Relaxed structures from a DFT study of these cases:
- H2 adsorbed on Cu2O(100) with 5.6 bridging OH per nm² (a model of copper's native oxide), carrying the product of Mo(CO)6 → Mo(CO)5* + CO
- the reaction Mo(CO)5* + H2 → Mo(CO)5(H2) (which leaves the surface) on Cu2O(100) with 5.6 bridging OH per nm² (a model of copper's native oxide), carrying the product of Mo(CO)6 → Mo(CO)5* + CO
- the reaction Mo(CO)5* + H2 → Mo(CO)4(H2)* + CO on Cu2O(100) with 5.6 bridging OH per nm² (a model of copper's native oxide), carrying the product of Mo(CO)6 → Mo(CO)5* + CO

They can include metastable forms and reference structures, such as a clean host or a free molecule. Learned potentials proposed many of the starting structures, and made any amorphous part.

A slab (C5Cu64H16MoO45), relaxed in r2SCAN+rVV10 with the first 56 atoms held:
131
Lattice="11.9648 0 0 0 11.9648 0 0 0 30" pbc="T T F"
H 2.984 0.804 6.008
H 8.967 0.816 6.012
H 5.975 3.802 6.002
H 11.955 3.81 6.005
H 2.991 6.791 6.003
H 8.97 6.787 6
H 5.982 9.79 6.003
H 11.963 9.783 6.015
O 5.976 2.989 6.521
O 11.957 2.994 6.521
O 2.989 5.976 6.522
O 8.971 5.975 6.521
O 5.98 8.975 6.521
O 11.962 8.967 6.53
O 2.984 11.954 6.526
O 8.966 11.963 6.525
Cu 1.565 0.014 7.71
Cu 4.402 0.014 7.711
Cu 7.549 0.019 7.712
Cu 10.384 0.017 7.71
Cu 1.411 3.013 7.706
Cu 4.558 3.011 7.706
Cu 7.394 3.013 7.707
Cu 10.54 3.014 7.707
Cu 1.57 6.001 7.707
Cu 4.406 5.999 7.709
Cu 7.552 5.999 7.706
Cu 10.388 6.001 7.708
Cu 1.416 8.988 7.714
Cu 4.563 8.997 7.707
Cu 7.397 8.995 7.708
Cu 10.542 8.988 7.713
O 5.975 0.001 8.656
O 2.984 2.989 8.651
O 8.967 2.991 8.653
O 5.98 5.982 8.652
O 11.962 5.983 8.652
O 2.992 8.972 8.655
O 8.968 8.971 8.656
O 11.957 11.963 8.655
Cu 2.983 1.487 9.713
Cu 5.978 1.505 9.71
Cu 8.969 1.488 9.714
Cu 11.959 1.503 9.708
Cu 2.985 4.491 9.708
Cu 5.98 4.481 9.716
Cu 8.97 4.493 9.71
Cu 11.96 4.482 9.714
Cu 2.989 7.469 9.715
Cu 5.978 7.486 9.708
Cu 8.969 7.469 9.718
Cu 11.961 7.485 9.71
Cu 2.986 10.476 9.71
Cu 5.977 10.463 9.717
Cu 8.969 10.476 9.71
Cu 11.958 10.46 9.715
O 0.017 2.99 10.789
O 5.922 2.991 10.789
O 2.989 5.977 10.791
O 8.952 5.98 10.789
O 6.046 8.97 10.794
O 11.955 8.97 10.792
O 2.992 11.962 10.792
O 8.954 11.96 10.787
Cu 7.427 2.987 11.839
Cu 10.469 2.988 11.832
Cu 1.514 8.969 11.818
Cu 4.537 8.968 11.842
Cu 1.497 0.031 11.86
Cu 10.447 0.022 11.854
Cu 1.483 2.987 11.902
Cu 4.452 2.986 11.895
Cu 1.494 5.943 11.86
Cu 4.479 5.976 11.869
Cu 7.468 5.979 11.87
Cu 10.445 5.952 11.857
Cu 7.522 8.968 11.903
Cu 10.5 8.967 11.915
Cu 4.483 11.96 11.87
Cu 7.472 11.958 11.872
O 11.952 0.056 12.908
O 8.949 2.987 12.862
O 11.95 5.923 12.91
O 5.975 5.976 12.938
O 3.018 8.969 12.879
O 5.979 11.96 12.939
O 2.97 2.985 12.984
O 9.014 8.968 12.993
Cu 8.936 1.44 13.847
Cu 8.917 4.534 13.847
Cu 3.025 7.404 13.845
Cu 0.089 7.524 13.79
Cu 0.085 10.417 13.785
Cu 3.03 10.534 13.846
Cu 2.974 1.402 13.912
Cu 5.965 1.567 13.888
Cu 11.868 1.597 13.899
Cu 5.964 4.404 13.887
Cu 11.869 4.382 13.902
Cu 2.971 4.57 13.91
Cu 9.003 7.376 13.91
Cu 5.95 7.545 13.887
Cu 5.95 10.391 13.888
Cu 9.027 10.561 13.908
O 0.394 8.973 14.949
O 8.889 0.042 15.046
O 8.849 5.931 15.046
O 5.846 8.968 15.049
O 5.891 2.986 15.068
O 11.677 2.989 15.09
O 2.905 6.016 15.059
H 1.357 8.975 15.077
O 2.911 11.92 15.061
H 6.667 2.987 15.642
H 9.634 0.124 15.653
H 9.585 5.85 15.665
H 3.666 6.017 15.651
H 6.592 8.968 15.664
H 3.675 11.92 15.651
H 0.393 2.987 15.773
O 8.349 9.002 16.719
C 9.502 9.005 16.723
O 11.451 0.217 17.095
O 11.358 5.805 17.09
C 11.444 6.951 17.081
Mo 11.498 8.991 17.095
C 11.502 11.034 17.081
C 1.472 8.958 17.793
O 2.512 8.933 18.267
C 10.934 9.003 18.974
O 10.606 9.009 20.078
